Relaxed crystal structures

KZr2S3 (P-3m1), relaxed in r2SCAN:
{"group": "P-3m1", "cell": {"a": 3.785, "c": 10.193}, "sites": [["K", "1a", 0, 0, 0], ["S", "2d", "1/3", "2/3", 0.2178], ["Zr", "2d", "2/3", "1/3", 0.3674], ["S", "1b", 0, 0, 0.5]]}

Zr2Si2AsS (P4/nmm), relaxed in r2SCAN:
{"group": "P4/nmm", "origin": 2, "cell": {"a": 3.585, "c": 16.425}, "sites": [["Zr", "2c", 0.25, 0.25, 0.1124], ["Zr", "2c", 0.25, 0.25, 0.6201], ["Si", "4f", 0.75, 0.25, 0.2466], ["S", "2c", 0.25, 0.25, 0.9399], ["As", "2c", 0.25, 0.25, 0.4428]]}

Zr2Si2AsSe (P4/nmm), relaxed in r2SCAN:
{"group": "P4/nmm", "origin": 2, "cell": {"a": 3.622, "c": 16.803}, "sites": [["Zr", "2c", 0.25, 0.25, 0.124], ["Zr", "2c", 0.25, 0.25, 0.6163], ["Si", "4f", 0.75, 0.25, 0.2537], ["Se", "2c", 0.25, 0.25, 0.9365], ["As", "2c", 0.25, 0.25, 0.4433]]}

Zr2Si2SbSe (P4/nmm), relaxed in r2SCAN:
{"group": "P4/nmm", "origin": 2, "cell": {"a": 3.696, "c": 17.069}, "sites": [["Zr", "2c", 0.25, 0.25, 0.1174], ["Zr", "2c", 0.25, 0.25, 0.6319], ["Si", "4f", 0.75, 0.25, 0.2448], ["Se", "2c", 0.25, 0.25, 0.9395], ["Sb", "2c", 0.25, 0.25, 0.445]]}

Zr4Si4As2SeS (P4mm), relaxed in r2SCAN:
{"group": "P4mm", "cell": {"a": 3.603, "c": 16.624}, "sites": [["S", "1b", 0.5, 0.5, 0.0618], ["Zr", "1a", 0, 0, 0.1148], ["Si", "2c", 0.5, 0, 0.2472], ["Zr", "1b", 0.5, 0.5, 0.3787], ["As", "1a", 0, 0, 0.4401], ["As", "1b", 0.5, 0.5, 0.5536], ["Zr", "1a", 0, 0, 0.6149], ["Si", "2c", 0.5, 0, 0.7464], ["Zr", "1b", 0.5, 0.5, 0.878], ["Se", "1a", 0, 0, 0.9379]]}

Zr2SiSe (Cmcm), relaxed in r2SCAN:
{"group": "Cmcm", "cell": {"a": 3.711, "b": 21.727, "c": 3.776}, "sites": [["Zr", "4c", 0, 0.0656, 0.25], ["Zr", "4c", 0, 0.3403, 0.25], ["Si", "4c", 0, 0.4654, 0.25], ["Se", "4c", 0, 0.1959, 0.25]]}

Zr4Si4As2SeS (Amm2), relaxed in r2SCAN:
{"group": "Amm2", "cell": {"a": 3.707, "b": 3.736, "c": 31.06}, "sites": [["S", "2b", 0.5, 0, 0.5323], ["Zr", "2a", 0, 0, 0.0613], ["Si", "2b", 0.5, 0, 0.1296], ["Si", "2a", 0, 0, 0.6295], ["Zr", "2b", 0.5, 0, 0.6981], ["Si", "2a", 0, 0, 0.2233], ["Si", "2b", 0.5, 0, 0.2722], ["Zr", "2a", 0, 0, 0.8002], ["As", "2a", 0, 0, 0.3702], ["As", "2b", 0.5, 0, 0.8702], ["Zr", "2b", 0.5, 0, 0.4383], ["Se", "2a", 0, 0, 0.9684]]}

Zr4Si4As2SeS (P4/nmm), relaxed in r2SCAN:
{"group": "P4/nmm", "origin": 2, "cell": {"a": 3.601, "c": 33.294}, "sites": [["S", "2c", 0.25, 0.25, 0.9704], ["Zr", "2c", 0.25, 0.25, 0.0551], ["Si", "4f", 0.75, 0.25, 0.1214], ["Zr", "2c", 0.25, 0.25, 0.813], ["As", "2c", 0.25, 0.25, 0.2177], ["As", "2c", 0.25, 0.25, 0.7256], ["Zr", "2c", 0.25, 0.25, 0.305], ["Si", "4f", 0.75, 0.25, 0.3707], ["Zr", "2c", 0.25, 0.25, 0.5637], ["Se", "2c", 0.25, 0.25, 0.4672]]}
